Relaxed structures: P21/m ZrTe3(001) on Pm-3m SrTiO3(100)

2 cells of ZrTe3(001) on 3 of SrTiO3(100), with [010] along [010]; the film is strained by −1.1% and −1.8% in the plane and +1.1% along its normal. The learned potential PET-MAD placed the film on the substrate, for up to three pairs of terminations. DFT then relaxed up to 6 Å on each side of the interface, with the rest of the substrate held and the rest of the film rigid, and the same atoms of each slab alone.

The interface (45 O, 15 Sr, 24 Te, 15 Ti and 8 Zr atoms), relaxed in r2SCAN+rVV10:
107
Lattice="3.902 0 0 0 11.7059 0 0 0 51.2" pbc="T T F"
O 1.989 0.035 6.696
O 0.046 1.98 6.702
O 1.989 3.937 6.696
O 0.046 5.881 6.702
O 1.989 7.839 6.696
O 0.046 9.783 6.702
Ti 1.89 1.905 6.789
Ti 1.89 5.806 6.789
Ti 1.89 9.708 6.789
Sr 3.867 3.886 8.53
Sr 3.867 7.787 8.53
Sr 3.867 11.69 8.53
O 1.97 1.957 8.63
O 1.97 5.859 8.63
O 1.97 9.761 8.63
O 1.979 0.001 10.581
Ti 1.908 1.948 10.598
O 0.022 1.952 10.58
O 1.979 3.902 10.581
Ti 1.908 5.85 10.598
O 0.022 5.854 10.58
O 1.979 7.804 10.581
O 0.022 9.756 10.58
Ti 1.908 9.752 10.598
Sr 0 0 12.52
O 1.951 1.951 12.52
Sr 0 3.902 12.52
O 1.951 5.853 12.52
Sr 0 7.804 12.52
O 1.951 9.755 12.52
O 1.951 0 14.47
O 0 1.951 14.47
Ti 1.951 1.951 14.47
O 1.951 3.902 14.47
O 0 5.853 14.47
Ti 1.951 5.853 14.47
O 1.951 7.804 14.47
O 0 9.755 14.47
Ti 1.951 9.755 14.47
Sr 0 0 16.422
O 1.951 1.951 16.422
Sr 0 3.902 16.422
O 1.951 5.853 16.422
Sr 0 7.804 16.422
O 1.951 9.755 16.422
O 1.951 0 18.372
O 0 1.951 18.372
Ti 1.951 1.951 18.372
O 1.951 3.902 18.372
O 0 5.853 18.372
Ti 1.951 5.853 18.372
O 1.951 7.804 18.372
O 0 9.755 18.372
Ti 1.951 9.755 18.372
O 1.951 1.955 20.303
Sr 3.901 3.902 20.284
O 1.951 5.849 20.303
Sr 3.901 7.805 20.282
O 1.951 9.755 20.299
Sr 3.9 11.704 20.282
O 1.951 0.001 22.258
O 0 1.954 22.267
Ti 1.948 1.951 22.322
O 1.951 3.902 22.272
O 0 5.85 22.267
Ti 1.948 5.852 22.321
O 1.951 7.803 22.259
O 0 9.755 22.261
Ti 1.949 9.754 22.321
Sr 3.899 0 24.018
Sr 3.899 3.901 24.034
Sr 3.899 7.802 24.018
O 1.952 1.943 24.217
O 1.952 5.861 24.217
O 1.952 9.755 24.209
Te 3.893 2.511 27.492
Te 3.89 5.318 27.495
Te 3.892 8.365 27.516
Te 3.889 11.171 27.519
Zr 1.94 3.914 29.24
Zr 1.939 9.767 29.257
Te 1.94 0.991 30.395
Te 1.94 6.84 30.395
Te 3.891 3.913 31.451
Te 3.891 9.765 31.458
Zr 3.891 0.987 32.614
Zr 3.891 6.84 32.614
Te 1.944 5.417 34.302
Te 1.944 11.27 34.302
Te 1.936 2.374 34.355
Te 1.936 8.226 34.355
Te 3.889 3.898 37.703
Te 3.889 9.751 37.703
Te 3.894 0.836 37.776
Te 3.894 6.689 37.776
Zr 1.94 5.267 39.459
Zr 1.94 11.12 39.459
Te 1.94 2.349 40.615
Te 1.94 8.202 40.615
Te 3.893 5.27 41.672
Te 3.893 11.123 41.672
Zr 3.892 2.349 42.845
Zr 3.892 8.202 42.845
Te 1.944 0.932 44.535
Te 1.939 3.751 44.549
Te 1.944 6.785 44.535
Te 1.939 9.604 44.549

The strained slab of P21/m ZrTe3(001) alone (24 Te and 8 Zr atoms), relaxed in r2SCAN+rVV10:
32
Lattice="3.902 0 0 0 11.7059 0 0 0 30.24" pbc="T T F"
Te 3.89 2.526 6.58
Te 3.889 5.301 6.596
Te 3.89 8.379 6.58
Te 3.889 11.154 6.596
Zr 1.938 3.908 8.342
Zr 1.938 9.761 8.342
Te 1.94 0.984 9.484
Te 1.94 6.837 9.484
Te 3.889 3.907 10.551
Te 3.889 9.76 10.551
Zr 3.891 0.983 11.702
Zr 3.891 6.836 11.702
Te 1.935 2.369 13.443
Te 1.943 5.412 13.39
Te 1.935 8.222 13.443
Te 1.943 11.265 13.39
Te 3.888 3.893 16.791
Te 3.888 9.746 16.791
Te 3.894 0.831 16.863
Te 3.894 6.684 16.863
Zr 1.94 5.262 18.547
Zr 1.94 11.115 18.547
Te 1.94 2.344 19.703
Te 1.94 8.197 19.703
Te 3.892 5.266 20.76
Te 3.892 11.119 20.76
Zr 3.892 2.345 21.932
Zr 3.892 8.197 21.932
Te 1.944 0.928 23.622
Te 1.938 3.746 23.636
Te 1.944 6.781 23.622
Te 1.938 9.599 23.636

The interface (45 O, 15 Sr, 24 Te, 15 Ti and 8 Zr atoms), relaxed in r2SCAN+rVV10:
107
Lattice="3.902 0 0 0 11.7059 0 0 0 51.2" pbc="T T F"
O 1.948 1.948 6.783
O 1.948 5.85 6.783
O 1.948 9.752 6.783
Sr 0.004 0.002 6.992
Sr 0.004 3.904 6.992
Sr 0.004 7.806 6.992
O 3.901 1.949 8.729
Ti 1.952 1.952 8.684
O 1.95 3.9 8.728
Ti 1.952 5.854 8.684
O 3.901 5.851 8.729
O 1.95 7.802 8.728
Ti 1.952 9.756 8.684
O 3.901 9.753 8.729
O 1.95 11.704 8.728
Sr 0.002 0.001 10.737
O 1.95 1.949 10.695
Sr 0.002 3.903 10.737
O 1.95 5.851 10.695
Sr 0.002 7.805 10.737
O 1.95 9.753 10.695
O 1.951 0 12.63
O 0 1.951 12.63
Ti 1.951 1.951 12.63
O 1.951 3.902 12.63
O 0 5.853 12.63
Ti 1.951 5.853 12.63
O 1.951 7.804 12.63
O 0 9.755 12.63
Ti 1.951 9.755 12.63
Sr 0 0 14.581
O 1.951 1.951 14.581
Sr 0 3.902 14.581
O 1.951 5.853 14.581
Sr 0 7.804 14.581
O 1.951 9.755 14.581
O 1.951 0 16.532
O 0 1.951 16.532
Ti 1.951 1.951 16.532
O 1.951 3.902 16.532
O 0 5.853 16.532
Ti 1.951 5.853 16.532
O 1.951 7.804 16.532
O 0 9.755 16.532
Ti 1.951 9.755 16.532
Sr 0 0 18.483
O 1.951 1.951 18.483
Sr 0 3.902 18.483
O 1.951 5.853 18.483
Sr 0 7.804 18.483
O 1.951 9.755 18.483
O 1.939 0.017 20.416
Ti 1.978 1.914 20.408
O 3.893 1.968 20.424
O 1.94 3.915 20.423
Ti 1.971 5.817 20.409
O 3.894 5.871 20.413
O 1.94 7.824 20.417
Ti 1.978 9.721 20.409
O 3.892 9.775 20.422
O 1.942 1.956 22.384
O 1.94 5.878 22.364
O 1.94 9.779 22.38
Sr 0.027 3.877 22.472
Sr 0.028 7.772 22.465
Sr 0.027 11.67 22.484
Ti 2.01 1.895 24.228
Ti 2.016 5.799 24.222
Ti 2.014 9.687 24.234
O 1.923 0.037 24.292
O 3.867 1.98 24.344
O 1.925 3.943 24.253
O 3.87 5.877 24.293
O 1.925 7.832 24.266
O 3.867 9.776 24.318
Te 1.971 5.951 27.434
Te 1.979 9.03 27.433
Te 1.981 3.163 27.458
Te 1.988 0.099 27.6
Zr 0.028 4.547 29.197
Zr 0.033 10.381 29.249
Te 0.032 1.622 30.372
Te 0.031 7.461 30.361
Te 1.981 4.537 31.416
Te 1.984 10.381 31.452
Zr 1.984 1.61 32.586
Zr 1.984 7.463 32.586
Te 0.037 0.186 34.274
Te 0.029 2.996 34.327
Te 0.037 6.039 34.274
Te 0.029 8.849 34.327
Te 1.987 1.458 37.747
Te 1.981 4.52 37.674
Te 1.987 7.311 37.747
Te 1.981 10.373 37.674
Zr 0.033 0.036 39.43
Zr 0.033 5.889 39.43
Te 0.033 2.971 40.586
Te 0.033 8.824 40.586
Te 1.985 0.04 41.643
Te 1.985 5.893 41.643
Zr 1.985 2.971 42.816
Zr 1.985 8.824 42.816
Te 0.037 1.555 44.506
Te 0.032 4.373 44.52
Te 0.037 7.408 44.506
Te 0.032 10.226 44.52
